Relaxed structures from a DFT study of an O vacancy holding one H in amorphous In-Ga-Zn oxide (In:Ga:Zn = 1:1:2)

They can include metastable forms and reference structures, such as a clean host or a free molecule. Learned potentials proposed many of the starting structures, and made any amorphous part.

A periodic cell (Ga18HIn18O89Zn36, charge -1), relaxed in HSE06:
162
Lattice="12.7258 0 0 0 12.7258 0 0 0 12.7258" pbc="T T T"
In 3.579 2.072 0.025
Zn 10.83 7.245 0.097
In 6.572 5.865 0.169
Ga 0.691 8.931 0.204
O 9.909 12.192 0.323
O 12.439 0.999 0.378
O 4.122 4.058 0.358
O 9.76 2.389 0.505
Zn 0.779 5.573 0.611
O 7.624 7.642 0.605
O 12.283 10.319 0.781
O 12.607 7.364 0.919
O 2.3 8.456 0.864
In 0.983 12.146 1.073
Ga 8.14 2.976 1.346
O 12.252 4.253 1.265
O 2.226 1.222 1.383
Zn 8.395 11.644 1.397
Zn 3.58 9.716 1.542
Zn 10.755 0.953 1.646
O 9.464 9.789 1.602
Zn 0.507 2.516 1.737
O 5.601 9.881 1.831
O 2.253 5.393 1.971
O 5.442 5.949 1.971
Ga 8.82 8.103 1.975
O 10.27 6.923 2.08
Ga 4.074 4.677 2.164
Zn 10.73 4.956 2.354
Zn 2.354 7.292 2.418
O 2.49 11.088 2.383
Zn 6.202 1.803 2.633
O 9.02 4.08 2.62
In 11.169 10.68 2.576
O 4.495 2.856 2.712
Zn 3.23 0.172 2.789
O 5.119 0.175 2.834
Zn 12.067 7.527 2.822
In 5.756 7.822 2.837
O 11.782 1.962 2.961
O 0.056 12.076 2.964
Ga 5.804 11.239 3.141
O 10.068 12.347 3.064
O 3.779 8.324 3.195
O 7.567 11.653 3.164
O 7.719 8.024 3.418
O 1.577 2.832 3.572
O 11.922 9.168 3.745
O 1.02 6.967 3.928
In 1.206 4.854 4.024
Ga 3.358 2.933 4.145
O 3.545 4.824 4.12
O 11.722 4.873 4.12
Zn 0.409 1.095 4.176
Ga 8.143 3.77 4.181
In 1.204 10.829 4.202
Zn 11.082 2.954 4.419
Ga 8.939 11.791 4.361
O 2.212 0.048 4.58
O 5.276 10.501 4.715
O 7.187 5.186 4.755
O 6.909 2.497 4.945
O 5.596 7.462 5.06
In 4.035 8.882 5.247
O 9.394 3.028 5.32
In 7.748 7.07 5.277
O 9.391 10.294 5.343
Zn 4.424 5.941 5.435
O 2.011 9.352 5.415
Zn 11.099 5.896 5.605
O 12.396 10.937 5.649
O 9.817 7.312 5.749
Ga 1.364 7.592 5.688
O 12.172 1.915 5.787
O 3.456 2.288 5.83
In 11.2 9.199 5.788
O 8.898 0.11 5.909
O 1.378 4.581 6.11
Ga 3.021 0.519 6.173
Ga 8.134 1.783 6.217
Zn 6.403 4.001 6.226
O 2.995 7.101 6.437
O 12.415 7.428 6.426
Zn 5.683 11.093 6.482
Zn 10.823 1.029 6.756
Zn 0.044 3.409 6.929
O 4.843 4.793 6.933
O 4.596 12.581 6.895
O 4.473 9.594 7.237
In 2.987 3.8 7.299
O 11.113 4.659 7.26
In 9.124 11.045 7.299
Zn 0.243 11.639 7.302
O 1.787 0.113 7.443
O 7.54 7.374 7.368
O 7.854 4.554 7.478
O 6.941 1.478 7.655
Zn 9.382 7.697 7.715
O 7.078 10.459 7.692
O 9.467 2.059 7.755
Zn 6.178 8.664 7.786
O 11.12 12.218 7.848
Ga 9.517 3.909 7.944
O 10.32 9.395 7.894
Zn 12.02 6.3 8.091
Ga 5.361 0.818 8.27
O 1.271 2.925 8.407
Zn 3.495 6.667 8.367
In 2.829 9.972 8.359
O 0.818 10.158 8.468
O 4.036 2.028 8.607
In 6.768 5.75 8.84
O 5.349 7.293 8.926
Zn 8.247 1.188 9.093
O 3.204 4.892 9.156
O 0.719 6.018 9.189
O 10.501 6.997 9.178
O 8.794 11.961 9.224
In 2.192 1.131 9.257
O 2.979 8.25 9.625
Ga 10.616 12.236 9.609
Zn 7.053 11.033 9.652
O 2.954 11.552 9.742
O 9.326 4.138 9.785
O 5.874 12.596 9.811
Zn 10.972 8.896 9.87
Zn 4.379 3.49 9.953
In 1.296 4.237 10.135
O 6.1 4.221 10.069
O 0.585 0.298 10.264
Ga 9.654 5.837 10.398
Zn 1.349 7.337 10.403
In 0.683 10.88 10.414
O 7.94 6.544 10.498
O 11.283 10.801 10.509
O 10.649 1.036 10.568
In 4.839 8.341 10.708
O 6.741 9.484 10.828
O 7.763 1.55 10.924
O 2.748 2.616 10.889
Zn 7.683 3.512 10.89
O 0.327 8.808 11.106
O 12.48 3.232 11.187
Ga 12.31 1.427 11.303
Zn 8.124 8.252 11.475
Ga 3.453 11.43 11.498
Ga 6.136 0.597 11.587
O 1.712 5.756 11.66
O 10.031 8.64 11.658
O 10.553 5.597 11.936
O 4.987 6.718 11.912
Zn 9.268 0.923 11.962
O 4.34 9.915 12.02
H 5.636 2.097 12.128
Zn 3.513 5.576 12.105
O 4.286 0.158 12.167
O 1.762 11.102 12.193
Zn 11.046 3.79 12.426
Zn 10.534 10.434 12.411
O 7.046 12.034 12.614
O 7.654 4.188 12.723
Zn 6.12 10.379 12.667

A periodic cell (Ga18In18O90Zn36), relaxed in r2SCAN:
162
Lattice="12.7258 0 0 0 12.7258 0 0 0 12.7258" pbc="T T T"
Zn 6.24 10.161 0.041
In 6.577 5.996 0.073
Zn 10.798 7.267 0.13
O 7.198 11.788 0.077
In 3.474 2.184 0.156
O 4.217 4.113 0.276
Ga 0.676 8.829 0.271
O 12.465 1.035 0.385
O 9.903 2.439 0.425
O 9.985 12.211 0.383
Zn 0.777 5.549 0.599
O 7.593 7.798 0.571
O 2.334 8.395 0.829
O 12.354 10.323 0.764
Ga 8.302 3.129 1.034
O 12.575 7.316 0.983
In 0.964 12.121 1.092
O 6.996 1.813 1.162
O 12.247 4.261 1.311
O 2.22 1.157 1.437
Zn 3.569 9.69 1.528
O 9.507 9.746 1.639
Zn 8.491 11.59 1.552
Zn 10.764 0.899 1.666
Zn 0.418 2.5 1.772
O 2.277 5.364 1.919
O 5.58 9.73 1.875
O 5.513 5.9 1.954
Ga 8.786 8.082 2.005
Ga 4.1 4.681 2.127
O 10.233 6.884 2.097
Zn 10.69 4.928 2.357
Zn 2.341 7.249 2.431
O 2.391 10.969 2.408
O 8.905 4.073 2.514
O 4.377 2.774 2.595
In 11.178 10.649 2.604
Zn 3.121 0.051 2.847
O 4.981 12.662 2.771
Zn 5.99 1.554 2.853
Zn 12.019 7.462 2.888
In 5.71 7.758 2.905
O 11.664 1.95 3.004
O 12.722 12.076 2.985
O 9.984 12.284 3.085
Ga 5.772 11.076 3.188
O 3.719 8.267 3.258
O 7.513 11.556 3.26
O 1.462 2.808 3.541
O 7.712 7.872 3.451
O 11.965 9.142 3.773
O 0.983 6.918 3.935
In 1.127 4.821 4.024
Ga 3.259 2.898 4.061
Ga 8.058 3.751 4.088
O 3.543 4.774 4.076
O 11.621 4.832 4.146
Zn 0.277 1.025 4.212
O 7.214 2.101 4.211
In 1.134 10.729 4.225
Ga 8.899 11.715 4.433
Zn 10.992 2.932 4.488
O 2.089 0.016 4.57
O 5.271 10.359 4.764
O 7.045 5.008 4.884
O 5.574 7.385 5.095
In 3.981 8.805 5.338
O 9.285 3.12 5.383
Zn 4.427 5.848 5.41
In 7.688 6.954 5.356
O 9.396 10.238 5.41
O 1.945 9.292 5.488
Zn 11.029 5.819 5.675
Ga 1.33 7.516 5.731
O 12.358 10.919 5.702
O 12.063 1.875 5.843
O 3.36 2.288 5.761
O 9.76 7.24 5.802
In 11.197 9.142 5.834
Ga 8.059 1.742 5.916
O 8.827 0.071 5.961
Ga 2.998 0.495 6.093
O 1.325 4.566 6.112
O 2.981 7.039 6.445
O 12.365 7.359 6.447
Zn 5.703 11.098 6.48
Zn 6.471 4.056 6.569
O 4.703 12.7 6.576
Zn 10.694 1.074 6.885
O 6.645 2.175 6.993
Zn 0.027 3.364 6.96
O 4.814 4.868 7.01
In 2.982 3.817 7.292
O 11.101 4.567 7.327
O 4.451 9.675 7.282
Zn 0.222 11.637 7.344
O 7.483 7.446 7.421
In 9.146 11 7.379
O 1.953 12.623 7.47
O 7.986 4.818 7.587
O 7.093 10.455 7.673
Zn 9.342 7.656 7.759
Zn 6.132 8.728 7.845
Ga 5.407 1.105 7.852
O 9.249 1.993 7.865
O 11.11 12.216 7.866
Ga 9.477 3.846 8.023
O 10.353 9.337 7.955
Zn 11.96 6.245 8.142
O 1.286 2.887 8.407
Zn 3.456 6.717 8.384
In 2.868 10.278 8.403
O 4.028 2.136 8.476
O 0.853 10.287 8.623
In 6.723 5.868 8.918
O 5.277 7.363 8.979
O 6.344 0.198 9.117
O 0.759 6.078 9.135
Zn 8.092 1.062 9.178
O 3.206 4.928 9.207
O 10.454 6.955 9.224
In 2.301 1.095 9.255
O 8.852 11.894 9.334
O 2.932 8.42 9.625
Zn 6.97 11.135 9.591
Ga 10.664 12.242 9.643
O 3.373 11.859 9.761
O 9.36 4.075 9.883
Zn 10.971 8.905 9.879
Zn 4.372 3.49 9.959
O 6.107 4.186 10.006
In 1.326 4.274 10.102
O 0.608 0.303 10.209
Zn 1.358 7.402 10.36
Ga 9.606 5.813 10.457
O 10.714 1.081 10.551
O 7.898 6.572 10.606
O 11.312 10.813 10.575
In 0.704 10.9 10.589
In 4.74 8.497 10.725
Zn 7.683 3.479 10.798
O 6.709 9.562 10.759
O 2.817 2.577 10.904
O 7.711 1.517 11.165
O 12.574 3.256 11.202
O 0.344 8.822 11.172
Ga 12.393 1.448 11.29
Zn 8.135 8.366 11.416
O 1.687 5.799 11.65
Ga 3.72 11.742 11.558
O 10.041 8.663 11.668
O 4.925 6.856 11.934
Zn 9.41 0.918 11.953
O 10.579 5.62 11.961
Zn 3.494 5.654 12.09
O 4.394 10.116 12.105
O 4.683 0.532 12.202
O 1.983 11.426 12.154
Ga 6.539 0.717 12.435
Zn 11.141 3.833 12.383
Zn 10.541 10.445 12.429
O 7.715 4.349 12.553

A periodic cell (Ga18HIn18O89Zn36, charge +1), relaxed in r2SCAN:
162
Lattice="12.7258 0 0 0 12.7258 0 0 0 12.7258" pbc="T T T"
In 3.587 2.065 0.07
In 6.493 6.016 0.141
Zn 10.715 7.217 0.194
Ga 0.634 8.926 0.183
O 12.423 1.052 0.314
O 9.948 2.553 0.28
O 9.87 12.311 0.316
O 4.085 4.083 0.351
Zn 0.872 5.651 0.642
O 7.659 7.677 0.625
Ga 8.938 4.009 0.667
O 2.244 8.404 0.839
O 12.226 10.318 0.777
O 12.534 7.341 0.878
In 0.9 12.127 1.022
O 12.328 4.317 1.288
O 2.177 1.186 1.37
Zn 8.352 11.742 1.402
Zn 3.546 9.688 1.487
Zn 10.745 0.975 1.593
O 9.416 9.873 1.578
Zn 0.517 2.505 1.752
O 5.588 9.829 1.789
O 2.259 5.419 2.034
O 5.426 5.98 1.958
Ga 8.8 8.185 2.03
Ga 4.085 4.673 2.149
O 10.266 7.002 2.174
O 2.37 10.998 2.327
O 9.058 4.257 2.468
Zn 10.881 5.075 2.456
Zn 2.355 7.326 2.465
O 4.458 2.702 2.617
In 11.119 10.726 2.606
Zn 3.06 0.077 2.769
Zn 12.115 7.59 2.818
O 11.706 2.004 2.914
In 5.743 7.838 2.916
O -0.001 12.112 2.942
O 9.983 12.399 3.038
O 4.912 12.664 3.02
O 3.755 8.349 3.226
Ga 5.78 11.064 3.187
O 7.472 11.756 3.163
Zn 5.817 1.502 3.405
O 1.501 2.846 3.537
O 7.718 8.115 3.473
O 11.962 9.222 3.746
Ga 3.279 2.869 4.049
Ga 8.098 3.849 4.023
In 1.239 4.897 4.023
O 0.996 7.012 3.962
O 3.68 4.725 4.076
Zn 0.301 1.037 4.154
O 11.748 4.867 4.181
In 1.143 10.753 4.178
O 7.147 2.258 4.436
Zn 11.056 2.97 4.414
Ga 8.879 11.816 4.353
O 7.109 5.234 4.543
O 2.107 0.017 4.552
O 5.402 10.189 4.719
Zn 5.192 5.392 5.144
O 5.619 7.32 5.086
O 9.34 3.218 5.252
In 7.767 7.06 5.305
O 9.362 10.303 5.316
In 3.997 8.647 5.351
O 1.985 9.371 5.5
Zn 11.113 5.909 5.64
O 12.322 10.995 5.623
O 3.449 2.243 5.741
O 12.121 1.915 5.763
O 9.806 7.298 5.8
Ga 1.316 7.602 5.77
In 11.189 9.213 5.81
O 8.889 0.147 5.899
Ga 8.193 1.861 6.028
Ga 2.999 0.482 6.098
O 1.369 4.587 6.083
Zn 5.666 11.021 6.393
O 2.906 7.122 6.54
O 12.352 7.433 6.47
O 4.663 12.59 6.715
Zn 10.818 1.01 6.77
Zn 0.061 3.391 6.902
O 4.939 4.633 6.88
In 3.019 3.843 7.192
O 4.457 9.616 7.244
O 11.158 4.659 7.291
In 9.118 11.024 7.291
Zn 0.219 11.656 7.27
O 1.844 0.011 7.421
O 7.561 7.476 7.415
O 6.873 1.677 7.486
O 7.938 4.704 7.487
Zn 6.308 3.545 7.557
O 9.427 2.118 7.676
O 7.062 10.509 7.678
Zn 9.421 7.689 7.778
Zn 6.154 8.741 7.799
O 11.089 12.198 7.844
O 10.335 9.378 7.944
Ga 9.557 3.963 7.968
Zn 11.992 6.297 8.145
Ga 5.346 0.752 8.166
O 1.341 2.901 8.327
In 2.745 10.001 8.261
Zn 3.432 6.699 8.364
O 0.726 10.155 8.443
O 4.078 2.011 8.528
In 6.818 5.959 8.833
O 5.3 7.36 8.91
Zn 8.259 1.204 8.996
O 3.268 4.897 9.133
O 0.785 6.053 9.12
In 2.235 1.093 9.219
O 8.756 12.003 9.193
O 10.479 6.936 9.325
O 6.145 4.055 9.597
O 2.915 8.315 9.623
Zn 7.048 11.036 9.637
Ga 10.581 12.224 9.608
O 2.964 11.571 9.707
O 5.913 12.636 9.718
O 9.345 4.131 9.836
Zn 4.357 3.445 9.94
In 1.38 4.249 10.033
Zn 11.029 8.865 9.955
O 0.572 0.29 10.193
Zn 1.335 7.365 10.384
In 0.639 10.877 10.383
O 10.633 1.073 10.49
Ga 9.561 5.812 10.525
O 7.856 6.548 10.62
O 11.214 10.81 10.565
Zn 7.606 3.498 10.72
In 4.761 8.423 10.684
O 7.761 1.572 10.833
O 6.715 9.526 10.837
O 2.801 2.6 10.869
O 12.552 3.227 11.007
O 0.232 8.789 11.075
Ga 12.303 1.422 11.221
Ga 6.121 0.633 11.521
Zn 8.104 8.345 11.504
Ga 3.415 11.447 11.479
O 1.67 5.76 11.627
O 10.018 8.586 11.71
O 4.921 6.711 11.786
Zn 9.265 1.011 11.898
H 5.631 2.139 12.017
Zn 3.474 5.562 12.039
O 4.29 0.167 12.137
O 4.305 9.947 12.067
O 1.722 11.072 12.158
O 10.094 5.391 12.303
Zn 11.416 3.836 12.354
Zn 10.475 10.466 12.447
O 7.376 4.203 12.546
O 7.03 12.097 12.589
Zn 6.097 10.446 12.676

A periodic cell (Ga18HIn18O89Zn36, charge +1), relaxed in HSE06:
162
Lattice="12.7258 0 0 0 12.7258 0 0 0 12.7258" pbc="T T T"
In 3.561 2.056 0.034
In 6.486 6.013 0.187
Zn 10.713 7.212 0.189
Ga 0.63 8.924 0.189
O 12.43 1.038 0.315
O 9.943 2.558 0.275
O 9.865 12.308 0.307
O 4.078 4.049 0.38
Zn 0.871 5.654 0.65
O 7.673 7.654 0.623
Ga 8.939 4.01 0.658
O 12.23 10.321 0.775
O 12.531 7.343 0.879
O 2.232 8.416 0.86
In 0.909 12.129 1.031
O 12.321 4.316 1.277
O 2.186 1.19 1.362
Zn 8.357 11.739 1.404
Zn 3.54 9.687 1.515
Zn 10.753 0.967 1.589
O 9.417 9.863 1.581
Zn 0.512 2.509 1.759
O 5.585 9.83 1.8
O 2.261 5.419 2.037
O 5.41 5.977 1.977
Ga 8.797 8.181 2.03
Ga 4.076 4.656 2.17
O 10.259 6.997 2.164
O 2.365 11.013 2.33
Zn 10.873 5.067 2.449
O 9.047 4.25 2.458
Zn 2.357 7.323 2.477
In 11.12 10.719 2.591
O 4.453 2.712 2.672
Zn 3.071 0.083 2.77
Zn 12.102 7.596 2.817
O 11.707 1.997 2.917
In 5.737 7.832 2.934
O 12.721 12.102 2.938
O 9.984 12.379 3.026
O 4.918 12.656 3.042
O 3.765 8.341 3.228
Ga 5.786 11.059 3.197
O 7.476 11.747 3.168
Zn 5.813 1.506 3.406
O 1.498 2.863 3.539
O 7.708 8.092 3.464
O 11.925 9.223 3.742
Ga 8.096 3.847 4.02
In 1.229 4.901 4.026
O 0.985 7.002 3.957
Ga 3.263 2.889 4.079
O 3.661 4.74 4.087
Zn 0.297 1.04 4.159
O 11.743 4.872 4.171
In 1.143 10.773 4.175
Ga 8.884 11.819 4.349
O 7.153 2.259 4.43
Zn 11.061 2.972 4.419
O 7.113 5.232 4.548
O 2.103 0.026 4.555
O 5.401 10.185 4.726
Zn 5.188 5.396 5.149
O 5.616 7.325 5.091
O 9.334 3.213 5.243
In 7.764 7.054 5.298
In 3.992 8.652 5.349
O 9.37 10.319 5.321
O 1.989 9.359 5.426
Zn 11.108 5.908 5.639
O 12.349 10.965 5.634
O 12.11 1.915 5.768
O 3.421 2.248 5.759
O 9.798 7.299 5.781
Ga 1.31 7.62 5.752
In 11.183 9.218 5.799
O 8.887 0.153 5.891
Ga 8.188 1.862 6.021
Ga 2.987 0.488 6.105
O 1.364 4.585 6.077
Zn 5.644 11.021 6.401
O 12.351 7.441 6.459
O 2.889 7.157 6.55
O 4.651 12.596 6.717
Zn 10.8 1.007 6.769
Zn 0.059 3.389 6.902
O 4.913 4.621 6.871
In 3 3.852 7.191
O 4.445 9.606 7.245
O 11.148 4.662 7.286
In 9.113 11.019 7.285
Zn 0.235 11.633 7.282
O 1.828 0.043 7.424
O 7.562 7.471 7.397
O 6.862 1.686 7.471
O 7.936 4.71 7.491
Zn 6.303 3.562 7.559
O 9.414 2.122 7.671
O 7.061 10.505 7.672
Zn 9.425 7.693 7.756
Zn 6.157 8.734 7.784
O 11.099 12.197 7.837
O 10.329 9.385 7.921
Ga 9.551 3.962 7.963
Zn 12 6.299 8.134
Ga 5.342 0.759 8.158
O 1.339 2.915 8.333
In 2.782 9.974 8.329
Zn 3.466 6.701 8.357
O 4.072 2 8.538
O 0.774 10.155 8.467
In 6.843 5.971 8.834
O 5.325 7.363 8.927
Zn 8.241 1.192 8.985
O 3.249 4.899 9.115
In 2.223 1.112 9.206
O 0.738 6.039 9.178
O 8.767 11.997 9.176
O 10.48 6.945 9.311
O 6.144 4.08 9.587
Zn 7.05 11.031 9.629
Ga 10.588 12.215 9.592
O 2.948 8.289 9.652
O 2.989 11.565 9.71
O 5.936 12.647 9.701
O 9.342 4.137 9.826
Zn 4.353 3.454 9.913
In 1.378 4.25 10.042
Zn 11.033 8.86 9.958
O 0.6 0.287 10.204
Zn 1.353 7.353 10.406
In 0.644 10.881 10.393
O 10.656 1.05 10.49
Ga 9.573 5.813 10.509
O 11.23 10.807 10.548
O 7.884 6.56 10.588
Zn 7.592 3.507 10.719
In 4.786 8.403 10.71
O 7.767 1.581 10.826
O 6.717 9.525 10.845
O 2.792 2.611 10.859
O 12.565 3.211 11.015
O 0.256 8.796 11.083
Ga 12.317 1.408 11.224
Ga 6.125 0.638 11.505
Zn 8.107 8.331 11.505
Ga 3.419 11.449 11.482
O 1.693 5.746 11.643
O 10.023 8.591 11.708
O 4.938 6.696 11.806
Zn 9.278 1.018 11.885
H 5.612 2.159 11.951
O 4.293 0.176 12.124
Zn 3.489 5.547 12.083
O 4.305 9.946 12.055
O 1.724 11.1 12.156
Zn 11.414 3.827 12.344
O 10.099 5.387 12.286
Zn 10.487 10.471 12.438
O 7.382 4.228 12.545
O 7.016 12.111 12.593
Zn 6.081 10.461 12.681

A periodic cell (Ga18HIn18O89Zn36, charge +1), relaxed in r2SCAN:
162
Lattice="12.7258 0 0 0 12.7258 0 0 0 12.7258" pbc="T T T"
In 3.435 2.217 0.042
In 6.565 5.908 0.066
Zn 10.806 7.267 0.142
O 4.349 4.068 0.184
Ga 0.666 8.878 0.211
O 9.913 12.196 0.34
O 12.415 1.033 0.365
O 9.751 2.397 0.499
Zn 0.703 5.553 0.537
O 7.593 7.709 0.635
O 12.317 10.341 0.742
O 2.328 8.467 0.77
O 12.599 7.347 0.942
In 0.958 12.142 1.056
Ga 8.085 2.984 1.226
O 12.234 4.263 1.306
O 2.221 1.196 1.358
Zn 8.425 11.623 1.439
Zn 3.602 9.726 1.468
Zn 10.729 0.933 1.649
O 2.502 5.494 1.574
Zn 0.429 2.506 1.72
O 9.455 9.774 1.658
O 5.651 9.839 1.798
O 5.599 5.862 1.983
Ga 8.818 8.069 2.025
Zn 6.064 1.734 2.133
Ga 4.176 4.674 2.068
O 10.268 6.878 2.107
Zn 2.392 7.273 2.346
O 2.474 11.052 2.34
Zn 10.659 4.91 2.365
O 5.088 0.122 2.6
O 4.441 2.815 2.555
O 8.91 4.021 2.608
In 11.182 10.659 2.588
Zn 3.205 0.13 2.765
Zn 12.07 7.463 2.848
In 5.786 7.789 2.788
O 11.719 1.945 2.978
O 0.044 12.078 2.961
O 3.798 8.313 3.13
Ga 5.781 11.217 3.088
O 10.045 12.327 3.076
O 7.524 11.755 3.175
O 1.53 2.827 3.489
O 7.741 7.862 3.471
O 11.995 9.14 3.728
O 1.053 6.865 3.846
Ga 3.331 2.915 4.032
O 3.488 4.805 3.99
H 7.197 1.208 4.082
In 1.113 4.78 4.082
O 11.638 4.814 4.145
Zn 0.365 1.044 4.155
Ga 8.047 3.675 4.153
In 1.208 10.769 4.168
Zn 11.014 2.907 4.447
Ga 8.928 11.722 4.367
O 2.206 0.043 4.521
O 7.062 2.028 4.585
O 5.237 10.492 4.659
O 7.001 4.865 4.989
O 5.584 7.364 5.021
In 4.032 8.815 5.219
In 7.665 6.856 5.329
O 9.427 10.229 5.309
O 9.315 3.041 5.362
Zn 4.462 5.803 5.36
O 1.992 9.274 5.37
Zn 11.025 5.839 5.625
O 12.403 10.938 5.638
O 3.443 2.31 5.739
Ga 1.378 7.504 5.653
O 12.18 1.942 5.789
O 9.733 7.211 5.781
In 11.236 9.164 5.775
O 8.735 12.716 5.944
Ga 3.052 0.528 6.09
O 1.361 4.609 6.134
Ga 8.264 1.728 6.232
O 3.022 7.042 6.389
O 12.395 7.376 6.356
Zn 5.714 11.092 6.411
Zn 6.477 3.889 6.749
O 4.717 12.679 6.733
O 4.834 4.768 6.934
Zn 11.02 1.109 6.97
Zn 0.04 3.446 6.961
O 4.464 9.649 7.187
In 2.991 3.794 7.291
O 11.135 4.624 7.307
In 9.165 11.01 7.281
Zn 0.272 11.632 7.278
O 1.874 0.048 7.395
O 7.476 7.388 7.402
O 6.866 1.941 7.498
O 8.001 4.722 7.625
O 7.099 10.43 7.624
Zn 9.338 7.687 7.706
O 9.476 2.021 7.816
Zn 6.109 8.681 7.764
O 10.351 9.353 7.891
O 11.137 12.196 7.86
Ga 5.374 0.96 8.112
Ga 9.577 3.901 8.064
Zn 11.981 6.339 8.081
Zn 3.439 6.713 8.348
O 1.26 2.912 8.397
In 2.874 10.147 8.363
O 0.855 10.25 8.526
O 4.042 2.106 8.567
In 6.759 5.883 8.927
O 5.28 7.354 8.964
Zn 8.158 1.185 9.106
O 3.177 4.934 9.132
O 0.746 6.096 9.098
In 2.215 1.121 9.228
O 10.45 6.986 9.194
O 8.781 11.997 9.201
O 6.112 12.692 9.547
O 2.937 8.375 9.608
Zn 7.094 10.937 9.55
Ga 10.604 12.251 9.622
O 3.186 11.796 9.682
O 9.415 4.085 9.908
Zn 10.971 8.884 9.88
Zn 4.333 3.592 9.992
O 6.104 4.218 10.006
In 1.278 4.295 10.097
O 0.516 0.324 10.175
Zn 1.338 7.395 10.355
Ga 9.661 5.837 10.459
O 11.242 10.804 10.523
In 0.648 10.913 10.476
O 10.605 1.071 10.565
O 7.921 6.52 10.638
In 4.743 8.429 10.739
Zn 7.7 3.586 10.846
O 6.739 9.48 10.797
O 2.714 2.65 10.857
O 7.675 1.604 10.997
O 0.3 8.84 11.108
O 12.475 3.27 11.193
Ga 12.301 1.462 11.273
Ga 6.297 0.402 11.399
Zn 8.133 8.294 11.512
Ga 3.575 11.677 11.467
O 1.651 5.81 11.607
O 10.035 8.649 11.683
O 4.532 0.511 11.988
Zn 9.27 0.931 11.976
O 10.608 5.62 11.971
O 4.902 6.851 12.016
O 4.38 10.124 12.023
O 1.876 11.361 12.106
Zn 11.022 3.791 12.423
Zn 3.393 5.736 12.35
Zn 10.525 10.444 12.412
O 7.136 11.947 12.534
O 7.718 4.257 12.656
Zn 6.226 10.27 12.681

A periodic cell (Ga18HIn18O89Zn36, charge +1), relaxed in HSE06:
162
Lattice="12.7258 0 0 0 12.7258 0 0 0 12.7258" pbc="T T T"
In 3.418 2.194 0.006
In 6.574 5.922 0.117
Zn 10.812 7.268 0.129
O 4.331 4.019 0.221
Ga 0.679 8.887 0.221
O 9.908 12.198 0.329
O 12.43 1.028 0.364
O 9.752 2.409 0.49
Zn 0.723 5.569 0.545
O 7.61 7.703 0.633
O 12.324 10.348 0.742
O 2.326 8.483 0.808
O 12.602 7.358 0.937
In 0.97 12.151 1.062
Ga 8.093 2.992 1.226
O 12.235 4.276 1.295
O 2.233 1.204 1.353
Zn 3.601 9.725 1.519
Zn 8.441 11.624 1.458
Zn 10.737 0.932 1.632
O 2.524 5.507 1.563
Zn 0.414 2.521 1.727
O 9.451 9.773 1.672
O 5.655 9.842 1.816
O 5.571 5.875 1.992
Ga 8.815 8.072 2.032
Ga 4.168 4.657 2.083
O 10.265 6.889 2.092
Zn 6.05 1.738 2.161
O 2.466 11.068 2.349
Zn 10.658 4.923 2.36
Zn 2.399 7.267 2.363
O 5.091 0.108 2.609
O 4.455 2.831 2.627
O 8.913 4.026 2.611
In 11.193 10.65 2.569
Zn 3.211 0.138 2.766
Zn 12.066 7.473 2.84
In 5.779 7.787 2.819
O 11.709 1.942 2.975
O 0.044 12.072 2.957
O 3.808 8.309 3.146
Ga 5.798 11.219 3.105
O 10.051 12.302 3.051
O 7.533 11.78 3.212
O 1.516 2.846 3.495
O 7.73 7.838 3.468
O 11.955 9.138 3.73
O 1.041 6.855 3.847
H 7.275 1.194 4.042
O 3.444 4.824 3.996
Ga 3.308 2.939 4.057
Ga 8.046 3.674 4.148
In 1.091 4.782 4.116
O 11.631 4.816 4.143
Zn 0.354 1.054 4.158
In 1.212 10.801 4.174
Zn 11.01 2.912 4.448
Ga 8.96 11.733 4.373
O 2.203 0.054 4.526
O 7.098 1.997 4.554
O 5.248 10.476 4.664
O 7.005 4.861 4.984
O 5.576 7.366 5.033
In 4.029 8.821 5.224
In 7.655 6.843 5.328
O 1.998 9.277 5.313
O 9.43 10.246 5.326
O 9.304 3.052 5.364
Zn 4.424 5.819 5.364
Zn 11.01 5.825 5.634
Ga 1.365 7.533 5.633
O 12.427 10.918 5.65
O 12.141 1.92 5.79
O 3.413 2.316 5.75
O 9.717 7.197 5.76
In 11.236 9.176 5.771
O 8.87 0.039 5.944
Ga 3.037 0.538 6.099
O 1.33 4.583 6.149
Ga 8.249 1.74 6.225
O 12.391 7.392 6.349
O 2.998 7.063 6.385
Zn 5.684 11.09 6.419
O 4.699 12.681 6.737
Zn 6.452 3.909 6.752
Zn 10.911 1.038 6.879
O 4.791 4.753 6.911
Zn 0.017 3.4 6.974
O 4.452 9.639 7.193
In 2.96 3.791 7.292
O 11.121 4.618 7.308
In 9.162 11.002 7.287
Zn 0.283 11.627 7.296
O 1.857 0.082 7.398
O 7.478 7.385 7.387
O 6.843 1.931 7.463
O 7.985 4.723 7.626
O 7.097 10.443 7.618
Zn 9.346 7.672 7.679
O 9.447 2.026 7.817
Zn 6.117 8.677 7.751
O 10.339 9.351 7.875
O 11.143 12.18 7.857
Ga 5.364 0.959 8.108
Ga 9.56 3.897 8.058
Zn 11.994 6.33 8.069
Zn 3.464 6.709 8.341
O 1.254 2.912 8.41
In 2.902 10.124 8.417
O 0.896 10.258 8.546
O 4.032 2.095 8.564
In 6.785 5.895 8.94
O 5.303 7.352 8.965
Zn 8.144 1.172 9.102
O 3.16 4.933 9.114
O 0.714 6.085 9.142
In 2.207 1.126 9.223
O 10.456 6.989 9.175
O 8.793 11.989 9.192
Zn 7.095 10.94 9.548
O 6.131 12.71 9.541
O 2.969 8.353 9.623
Ga 10.616 12.251 9.609
O 3.21 11.792 9.678
Zn 4.334 3.599 9.949
O 9.403 4.096 9.897
Zn 10.944 8.891 9.86
O 6.109 4.217 9.967
In 1.277 4.293 10.1
O 0.538 0.316 10.189
Ga 9.676 5.841 10.439
Zn 1.354 7.384 10.374
O 11.255 10.803 10.505
In 0.652 10.911 10.487
O 10.623 1.054 10.566
O 7.947 6.531 10.615
In 4.769 8.405 10.749
O 2.717 2.647 10.842
O 6.74 9.48 10.796
Zn 7.687 3.6 10.852
O 7.673 1.61 10.995
O 0.344 8.853 11.124
O 12.489 3.255 11.187
Ga 12.312 1.452 11.273
Ga 6.303 0.406 11.403
Zn 8.137 8.29 11.51
Ga 3.577 11.667 11.463
O 1.677 5.789 11.609
O 10.04 8.661 11.675
O 4.535 0.503 11.975
Zn 9.279 0.945 11.968
O 10.605 5.625 11.955
O 4.93 6.813 11.994
O 4.38 10.11 11.999
O 1.879 11.38 12.106
Zn 11.043 3.801 12.406
Zn 3.416 5.706 12.365
Zn 10.54 10.457 12.396
O 7.126 11.952 12.542
O 7.688 4.263 12.665
Zn 6.204 10.287 12.685
